Relaxed surfaces of Hf5B8In2 (C2/m)

Miller indices refer to the conventional cell with roughly a = 5.5 Å, b = 3.2 Å, c = 21.4 Å, beta = 92.4°. A slab's termination, or an adsorbate's site, needn't be the most stable one. Unless it was free, the lattice is the bulk crystal's, which may come from another functional.

A (311) slab (56 B, 35 Hf and 14 In atoms), relaxed in r2SCAN with the first 41 atoms held:
105
Lattice="5.4644 0 0 2.1692 21.6072 0 0 0 26.6017" pbc="T T F"
B 1.796 5.916 11.117
B 3.617 5.923 11.118
Hf 5.439 4.191 11.322
B 1.796 2.469 11.526
B 3.617 2.469 11.527
Hf 5.439 0.744 11.731
B 3.965 20.625 11.935
B 5.786 20.626 11.935
Hf 2.143 18.903 12.139
In 4.514 10.252 12.21
B 3.965 17.172 12.344
B 5.786 17.179 12.344
Hf 2.7 7.778 12.49
Hf 2.144 15.502 12.542
B 0.879 6.109 12.688
B 4.522 6.102 12.687
In 5.794 13.029 12.821
Hf 2.7 4.377 12.892
B 0.879 2.655 13.097
B 4.522 2.654 13.096
Hf 2.7 0.93 13.301
B 3.048 20.812 13.506
B 6.691 20.811 13.505
Hf 4.869 19.089 13.709
In 1.775 10.438 13.781
B 3.047 17.365 13.914
B 6.691 17.358 13.914
Hf 5.426 7.964 14.06
Hf 4.869 15.688 14.112
B 1.784 6.288 14.258
B 3.605 6.295 14.258
In 3.056 13.214 14.391
Hf 5.426 4.563 14.462
B 1.783 2.84 14.666
B 3.604 2.841 14.667
Hf 5.426 1.115 14.871
B 3.953 20.997 15.075
B 5.774 20.998 15.076
Hf 2.131 19.275 15.28
B 3.952 17.544 15.484
B 5.773 17.551 15.484
In 1.564 9.493 7.493
Hf 5.446 6.878 7.681
B 1.826 5.494 8.028
B 3.606 5.489 8.027
Hf 5.447 3.737 8.17
B 1.841 2.089 8.47
B 3.576 2.09 8.471
Hf 5.436 0.36 8.558
In 4.428 9.854 8.772
B 4.006 20.266 8.877
B 5.739 20.27 8.878
Hf 2.129 18.582 8.976
In 5.859 12.602 9.216
B 3.972 16.827 9.243
Hf 2.727 7.341 9.302
Hf 2.103 15.402 9.253
B 5.751 16.852 9.253
B 0.887 5.675 9.551
B 4.54 5.666 9.551
Hf 2.709 3.984 9.731
B 0.878 2.25 9.956
B 4.537 2.251 9.956
Hf 2.705 0.552 10.149
B 3.044 20.459 10.357
B 6.702 20.459 10.359
Hf 4.87 18.715 10.547
In 1.836 10.092 10.554
In 3.041 12.85 10.823
B 3.042 17.032 10.768
B 6.694 17.026 10.779
Hf 5.457 7.574 10.879
Hf 4.869 15.342 10.906
Hf 2.701 8.125 15.696
Hf 2.113 15.892 15.723
B 0.876 6.441 15.823
B 4.528 6.434 15.834
In 4.529 10.617 15.779
In 5.734 13.374 16.048
Hf 2.7 4.751 16.055
B 0.867 3.008 16.243
B 4.525 3.007 16.245
Hf 2.695 1.307 16.452
B 3.033 21.216 16.646
B 6.692 21.216 16.645
Hf 4.861 19.482 16.87
B 3.03 17.8 17.05
B 6.682 17.792 17.051
B 1.819 6.614 17.349
Hf 5.467 8.064 17.348
Hf 4.843 16.125 17.3
B 3.598 6.639 17.358
In 1.711 10.864 17.386
Hf 5.44 4.884 17.626
B 1.831 3.196 17.724
B 3.564 3.2 17.725
In 3.142 13.613 17.83
Hf 5.429 1.499 18.043
B 3.994 21.376 18.13
B 5.729 21.378 18.132
Hf 2.122 19.729 18.432
B 3.964 17.977 18.575
B 5.744 17.972 18.574
Hf 2.123 16.588 18.921
In 6.005 13.974 19.109

A (011) slab (56 B, 35 Hf and 14 In atoms), relaxed in r2SCAN with the first 41 atoms held:
105
Lattice="5.4836 0 0 -1.1093 21.6875 0 0 0 26.7191" pbc="T T F"
In 0.899 8.599 11.425
B 0.718 19.053 11.367
B 2.547 19.053 11.367
Hf 4.374 20.772 11.62
In 3.476 11.257 11.815
B 1.828 0.803 11.872
B 3.656 0.803 11.872
Hf 0 2.519 12.124
Hf 1.632 13.719 12.177
B 1.828 4.244 12.378
B 3.657 4.237 12.377
B -0.195 15.383 12.421
B 3.459 15.39 12.422
Hf 0 5.908 12.622
Hf 1.632 17.108 12.674
B -0.195 18.824 12.926
B 3.46 18.824 12.926
In 3.64 8.371 12.984
Hf 1.633 20.543 13.179
B 0.915 0.574 13.431
B 4.569 0.575 13.431
In 0.734 11.028 13.374
Hf 2.742 2.29 13.683
Hf 4.374 13.491 13.735
B 0.915 4.008 13.935
B 4.57 4.015 13.936
B 0.717 15.161 13.981
B 2.546 15.154 13.98
Hf 2.742 5.679 14.181
Hf 4.374 16.879 14.233
In 0.899 8.142 14.542
B 0.718 18.595 14.485
B 2.547 18.595 14.485
Hf 4.374 20.314 14.738
In 3.476 10.799 14.933
B 1.828 0.346 14.99
B 3.656 0.345 14.99
Hf 0 2.061 15.242
Hf 1.632 13.262 15.294
B 1.828 3.786 15.495
B 3.657 3.779 15.494
Hf 4.328 14.685 7.492
B 0.723 16.062 7.785
B 2.51 16.069 7.795
Hf 4.372 17.852 7.985
B 0.758 19.508 8.321
B 2.499 19.502 8.321
In 3.313 11.735 8.533
Hf 4.372 21.236 8.46
B 3.61 1.247 8.826
B 1.873 1.253 8.826
Hf -0.003 2.94 8.976
Hf 1.616 14.217 9.066
B 1.846 4.699 9.296
B 3.64 4.679 9.302
B -0.209 15.901 9.316
B 3.449 15.902 9.323
Hf -0.023 6.129 9.39
In 3.751 8.965 9.548
Hf 1.623 17.573 9.524
B -0.206 19.309 9.802
B 3.466 19.307 9.802
In 0.642 11.371 10.019
Hf 1.631 21.006 10.035
B 0.905 1.014 10.297
B 4.577 1.014 10.298
Hf 2.741 2.759 10.53
Hf 4.381 13.985 10.608
B 0.913 4.43 10.812
B 4.577 4.433 10.819
B 0.711 15.625 10.869
B 2.542 15.621 10.868
Hf 2.761 6.121 11.001
Hf 4.371 17.345 11.13
B -0.204 14.943 15.542
B 3.462 14.954 15.545
Hf 0 5.432 15.763
Hf 1.629 16.629 15.823
In 3.726 7.974 16.105
B -0.205 18.377 16.06
B 3.468 18.377 16.061
Hf 1.632 20.072 16.319
B 0.906 0.086 16.557
B 4.578 0.085 16.558
Hf 2.742 1.817 16.834
In 0.847 10.612 16.793
B 4.576 3.5 17.048
Hf 4.364 13.223 17.001
B 0.737 14.687 17.041
B 2.521 14.694 17.049
B 0.913 3.501 17.052
Hf 2.753 5.158 17.343
Hf 4.375 16.435 17.38
B 0.762 18.136 17.529
B 2.5 18.137 17.529
In 1.117 7.754 17.903
Hf 4.375 19.842 17.896
B 0.763 21.572 18.034
B 2.501 21.568 18.035
In 3.614 10.267 18.304
Hf -0.002 1.543 18.381
B 1.852 3.302 18.577
B 3.64 3.288 18.568
Hf -0.014 4.699 18.913
In 3.957 7.396 19.167

A (113) slab (40 B, 25 Hf and 10 In atoms), relaxed in r2SCAN with the first 23 atoms held:
75
Lattice="3.1623 0 0 0.5862 23.1725 0 0 0 27.5546" pbc="T T F"
B 0.645 16.062 11.528
B 1.629 0.359 11.623
B 2.23 15.718 12.372
B 0.053 0.009 12.465
Hf 0.652 13.768 12.56
B 2.236 11.817 12.747
Hf 2.223 21.229 12.652
B 0.645 19.28 12.84
B 0.66 11.466 13.588
In 0.681 6.913 13.707
B 2.23 18.935 13.684
Hf 2.244 9.565 13.797
Hf 1.637 1.228 13.945
Hf 0.652 16.983 13.871
In 3.2 3.88 14.034
B 2.237 15.031 14.058
B 0.645 22.5 14.153
B 0.66 14.686 14.902
B 2.231 22.149 14.995
Hf 2.244 12.737 15.09
Hf 0.653 20.198 15.182
B 0.666 10.785 15.277
B 2.237 18.248 15.37
Hf 0.639 15.752 7.6
Hf 1.635 0.011 7.667
B 2.218 13.969 7.801
B 0.64 21.399 7.886
In 0.539 8.993 8.311
In 3.149 5.986 8.468
B 0.636 13.535 8.459
B 2.222 20.975 8.565
Hf 2.207 11.682 8.746
Hf 1.626 3.211 8.834
Hf 0.642 19.063 8.843
B 2.223 17.09 8.989
B 0.05 1.33 9.061
B 0.643 16.737 9.823
B 1.631 1 9.904
Hf 2.223 14.82 10.073
B 0.639 12.849 10.22
Hf 0.638 22.257 10.161
B 2.223 20.3 10.312
In 2.186 7.981 10.98
B 2.224 12.497 11.049
B 0.643 19.946 11.14
Hf 0.641 10.596 11.246
Hf 3.214 2.273 11.329
In 1.648 5.022 11.314
Hf 2.226 18.006 11.326
B 2.246 10.39 16.107
B 0.658 17.902 16.199
Hf 0.659 8.475 16.299
In 2.216 5.783 16.433
Hf 2.24 15.947 16.354
Hf 0.079 0.227 16.464
B 0.661 14.012 16.608
In 1.683 2.832 16.748
B 2.244 21.49 16.687
B 2.243 13.668 17.451
B 0.668 21.164 17.532
Hf 0.664 11.651 17.633
Hf 2.242 19.148 17.728
B 2.248 9.701 17.811
B 0.659 17.22 17.909
B 0.668 9.271 18.529
B 2.241 16.809 18.611
Hf 2.255 7.603 18.907
Hf 0.661 15.046 18.891
Hf 2.266 22.505 18.947
In 0.74 4.839 19.231
B 2.244 13.003 19.212
B 0.672 20.531 19.276
In 0.158 1.932 19.439
B 0.663 12.813 19.672
B 2.252 20.343 19.73
